Relaxed crystal structures

Mg4HfTe6 (P-31m), relaxed in r2SCAN+rVV10:
{"group": "P-31m", "cell": {"a": 7.176, "c": 6.768}, "sites": [["Hf", "1a", 0, 0, 0], ["Mg", "2c", "1/3", "2/3", 0], ["Mg", "2d", "1/3", "2/3", 0.5], ["Te", "6k", 0.326, 0, 0.2498]]}

AgHf3Te6 (P-31m), relaxed in r2SCAN+rVV10:
{"group": "P-31m", "cell": {"a": 6.924, "c": 6.981}, "sites": [["Hf", "1a", 0, 0, 0], ["Hf", "2c", "1/3", "2/3", 0], ["Ag", "1b", 0, 0, 0.5], ["Te", "6k", 0.3403, 0, 0.2498]]}

MgHgGeTe4 (I-4), relaxed in r2SCAN+rVV10:
{"group": "I-4", "cell": {"a": 6.139, "c": 12.14}, "sites": [["Ge", "2a", 0, 0, 0], ["Mg", "2b", 0, 0, 0.5], ["Hg", "2c", 0, 0.5, 0.25], ["Te", "8g", 0.2655, 0.2019, 0.1332]]}

Mg14GeTe16 (I-42m), relaxed in r2SCAN+rVV10:
{"group": "I-42m", "cell": {"a": 12.763, "c": 12.811}, "sites": [["Ge", "2a", 0, 0, 0], ["Mg", "4c", 0, 0.5, 0], ["Mg", "8i", 0.2567, 0.2567, 0.9986], ["Mg", "16j", 0.2468, -0.0123, 0.2566], ["Te", "8i", 0.1199, 0.1199, 0.119], ["Te", "8i", 0.1172, 0.1172, 0.614], ["Te", "16j", 0.1268, 0.6237, 0.1271]]}

Mg14GeTe16 (Cmm2), relaxed in r2SCAN+rVV10:
{"group": "Cmm2", "cell": {"a": 9.13, "b": 18.076, "c": 12.62}, "sites": [["Ge", "2a", 0, 0, 0.0075], ["Mg", "4e", 0, 0.2529, -0.0007], ["Mg", "8f", 0.2436, 0.1227, 0.2447], ["Mg", "2a", 0, 0, 0.5025], ["Mg", "2b", 0, 0.5, 0.499], ["Mg", "4e", 0, 0.2531, 0.4998], ["Mg", "8f", 0.2664, 0.1234, 0.7563], ["Te", "4d", 0.2499, 0, 0.1057], ["Te", "4c", 0.25, 0.25, 0.1239], ["Te", "4e", 0, 0.1254, 0.3756], ["Te", "4e", 0, 0.3777, 0.3661], ["Te", "4d", 0.2513, 0, 0.6254], ["Te", "4c", 0.25, 0.25, 0.6284], ["Te", "4e", 0, 0.1175, 0.8803], ["Te", "4e", 0, 0.3811, 0.8881]]}

Mg10GeTe12 (P3), relaxed in r2SCAN+rVV10:
{"group": "P3", "cell": {"a": 7.824, "c": 14.625}, "sites": [["Ge", "1a", 0, 0, -0.0035], ["Mg", "1b", "1/3", "2/3", 1.0028], ["Te", "1a", 0, 0, 0.1788], ["Te", "1b", "1/3", "2/3", 0.1909], ["Te", "1c", "2/3", "1/3", 0.1684], ["Mg", "3d", 0.3556, 0.0169, 0.2448], ["Te", "3d", 0.3329, 0.001, 0.436], ["Mg", "1a", 0, 0, 0.4991], ["Mg", "1b", "1/3", "2/3", 0.4998], ["Mg", "1c", "2/3", "1/3", 0.5022], ["Te", "1a", 0, 0, 0.6885], ["Te", "1b", "1/3", "2/3", 0.6924], ["Te", "1c", "2/3", "1/3", 0.6941], ["Mg", "3d", 0.3278, -0.0013, 0.7559], ["Te", "3d", 0.3281, 0.015, 0.9481]]}

Mg10GeTe12 (P3), relaxed in r2SCAN:
{"group": "P3", "cell": {"a": 7.868, "c": 14.68}, "sites": [["Ge", "1a", 0, 0, 0.9966], ["Mg", "1b", "1/3", "2/3", 0.0041], ["Te", "1a", 0, 0, 0.1788], ["Te", "1b", "1/3", "2/3", 0.1918], ["Te", "1c", "2/3", "1/3", 0.1705], ["Mg", "3d", 0.3552, 0.0164, 0.2452], ["Te", "3d", 0.333, 0.0011, 0.4364], ["Mg", "1a", 0, 0, 0.4987], ["Mg", "1b", "1/3", "2/3", 0.4995], ["Mg", "1c", "2/3", "1/3", 0.5022], ["Te", "1a", 0, 0, 0.6882], ["Te", "1b", "1/3", "2/3", 0.692], ["Te", "1c", "2/3", "1/3", 0.6945], ["Mg", "3d", 0.3273, -0.0017, 0.7552], ["Te", "3d", 0.3234, 0.0092, 0.9475]]}

Mg14SiTe16 (Cmm2), relaxed in r2SCAN+rVV10:
{"group": "Cmm2", "cell": {"a": 9.123, "b": 18.14, "c": 12.539}, "sites": [["Si", "2a", 0, 0, 0.0074], ["Mg", "4e", 0, 0.2514, 0.9984], ["Mg", "8f", 0.2428, 0.1227, 0.2436], ["Mg", "2a", 0, 0, 0.5023], ["Mg", "2b", 0, 0.5, 0.4982], ["Mg", "4e", 0, 0.2536, 0.5004], ["Mg", "8f", 0.2667, 0.1229, 0.7575], ["Te", "4d", 0.242, 0, 0.1032], ["Te", "4c", 0.25, 0.25, 0.1235], ["Te", "4e", 0, 0.1258, 0.3762], ["Te", "4e", 0, 0.3778, 0.3653], ["Te", "4d", 0.2516, 0, 0.6256], ["Te", "4c", 0.25, 0.25, 0.6303], ["Te", "4e", 0, 0.1137, 0.8832], ["Te", "4e", 0, 0.3805, 0.8904]]}

Mg16GeTe18 (P3), relaxed in r2SCAN+rVV10:
{"group": "P3", "cell": {"a": 7.852, "c": 22.05}, "sites": [["Ge", "1a", 0, 0, 0.9979], ["Mg", "1b", "1/3", "2/3", 0.0016], ["Te", "1a", 0, 0, 0.1187], ["Te", "1b", "1/3", "2/3", 0.1265], ["Te", "1c", "2/3", "1/3", 0.112], ["Mg", "3d", 0.3549, 0.0165, 0.162], ["Te", "3d", 0.3296, 0.0005, 0.2887], ["Mg", "1a", 0, 0, 0.3339], ["Mg", "1b", "1/3", "2/3", 0.3292], ["Mg", "1c", "2/3", "1/3", 0.3297], ["Te", "1a", 0, 0, 0.4601], ["Te", "1b", "1/3", "2/3", 0.4563], ["Te", "1c", "2/3", "1/3", 0.4568], ["Mg", "3d", 0.336, -0.0002, 0.5001], ["Te", "3d", 0.3365, 0.0002, 0.6269], ["Mg", "1a", 0, 0, 0.6654], ["Mg", "1b", "1/3", "2/3", 0.6707], ["Mg", "1c", "2/3", "1/3", 0.6713], ["Te", "1a", 0, 0, 0.7919], ["Te", "1b", "1/3", "2/3", 0.7979], ["Te", "1c", "2/3", "1/3", 0.7983], ["Mg", "3d", 0.326, 0.9992, 0.8383], ["Te", "3d", 0.3266, 0.0138, 0.9657]]}

Mg16SnTe18 (P3), relaxed in r2SCAN+rVV10:
{"group": "P3", "cell": {"a": 7.862, "c": 22.158}, "sites": [["Sn", "1a", 0, 0, 0.9967], ["Mg", "1b", "1/3", "2/3", 0.0002], ["Te", "1a", 0, 0, 0.1242], ["Te", "1b", "1/3", "2/3", 0.1252], ["Te", "1c", "2/3", "1/3", 0.1133], ["Mg", "3d", 0.3567, 0.0152, 0.1635], ["Te", "3d", 0.3309, 0, 0.2896], ["Mg", "1a", 0, 0, 0.3332], ["Mg", "1b", "1/3", "2/3", 0.3305], ["Mg", "1c", "2/3", "1/3", 0.3306], ["Te", "1a", 0, 0, 0.459], ["Te", "1b", "1/3", "2/3", 0.4569], ["Te", "1c", "2/3", "1/3", 0.4571], ["Mg", "3d", 0.3348, 0, 0.4996], ["Te", "3d", 0.3347, 0, 0.6258], ["Mg", "1a", 0, 0, 0.6661], ["Mg", "1b", "1/3", "2/3", 0.6684], ["Mg", "1c", "2/3", "1/3", 0.6686], ["Te", "1a", 0, 0, 0.7923], ["Te", "1b", "1/3", "2/3", 0.7947], ["Te", "1c", "2/3", "1/3", 0.7947], ["Mg", "3d", 0.3298, 0.9994, 0.836], ["Te", "3d", 0.349, 0.0202, 0.9626]]}

Mg16GeTe18 (P3), relaxed in r2SCAN+rVV10:
{"group": "P3", "cell": {"a": 7.844, "c": 22.042}, "sites": [["Ge", "1a", 0, 0, 0.9971], ["Mg", "1b", "1/3", "2/3", 0.0017], ["Te", "1a", 0, 0, 0.1178], ["Te", "1b", "1/3", "2/3", 0.1262], ["Te", "1c", "2/3", "1/3", 0.11], ["Mg", "3d", 0.3561, 0.3386, 0.1612], ["Te", "3d", 0.3301, 0.3296, 0.2877], ["Mg", "3d", 0.3359, -0.0001, 0.3304], ["Te", "3d", 0.3332, -0.0003, 0.457], ["Mg", "1a", 0, 0, 0.5001], ["Mg", "1b", "1/3", "2/3", 0.4998], ["Mg", "1c", "2/3", "1/3", 0.4995], ["Te", "1a", 0, 0, 0.6271], ["Te", "1b", "1/3", "2/3", 0.6262], ["Te", "1c", "2/3", "1/3", 0.6259], ["Mg", "3d", 0.3345, 0.3343, 0.6691], ["Te", "3d", 0.3393, 0.3385, 0.7958], ["Mg", "3d", 0.3248, -0.0014, 0.8385], ["Te", "3d", 0.3288, 0.0148, 0.9657]]}
